Relaxed surfaces of LiGeSi3As4 (C2/m)

Miller indices refer to the conventional cell with roughly a = 17.3 Å, b = 3.7 Å, c = 13.8 Å, beta = 118.6°. A slab's termination, or an adsorbate's site, needn't be the most stable one. Unless it was free, the lattice is the bulk crystal's, which may come from another functional.

A (10-1) slab (16 As, 4 Ge, 4 Li and 12 Si atoms), relaxed in r2SCAN+rVV10:
36
Lattice="3.6647 0 0 0 16.247 0 0 0 27.4421" pbc="T T F"
As 0 6.348 7.629
Ge 1.832 7.901 8.019
As 1.832 3.174 8.342
As 0 0.044 9.112
Si 0 4.498 9.076
Li 1.832 10.485 9.092
Si 1.832 1.348 9.872
As 1.832 13.026 9.98
Si 1.832 8.019 10.495
Si 0 14.372 10.515
As 0 9.394 10.93
Si 0 4.984 11.362
Li 0 11.781 11.681
Si 1.832 1.902 12.128
As 1.832 6.286 12.108
As 0 3.179 12.924
Ge 0 14.887 12.885
As 1.832 0.076 13.649
As 1.832 11.567 13.793
As 0 8.463 14.518
Ge 0 13.003 14.557
As 1.832 5.357 15.334
Si 1.832 9.741 15.314
Li 0 16.109 15.761
Si 0 6.659 16.08
As 0 2.249 16.512
Si 1.832 3.624 16.947
Si 0 13.518 16.927
As 1.832 14.864 17.462
Si 1.832 10.295 17.57
As 0 11.598 18.33
Li 1.832 1.158 18.35
Si 0 7.145 18.367
As 1.832 8.469 19.1
Ge 1.832 3.742 19.423
As 0 5.295 19.813
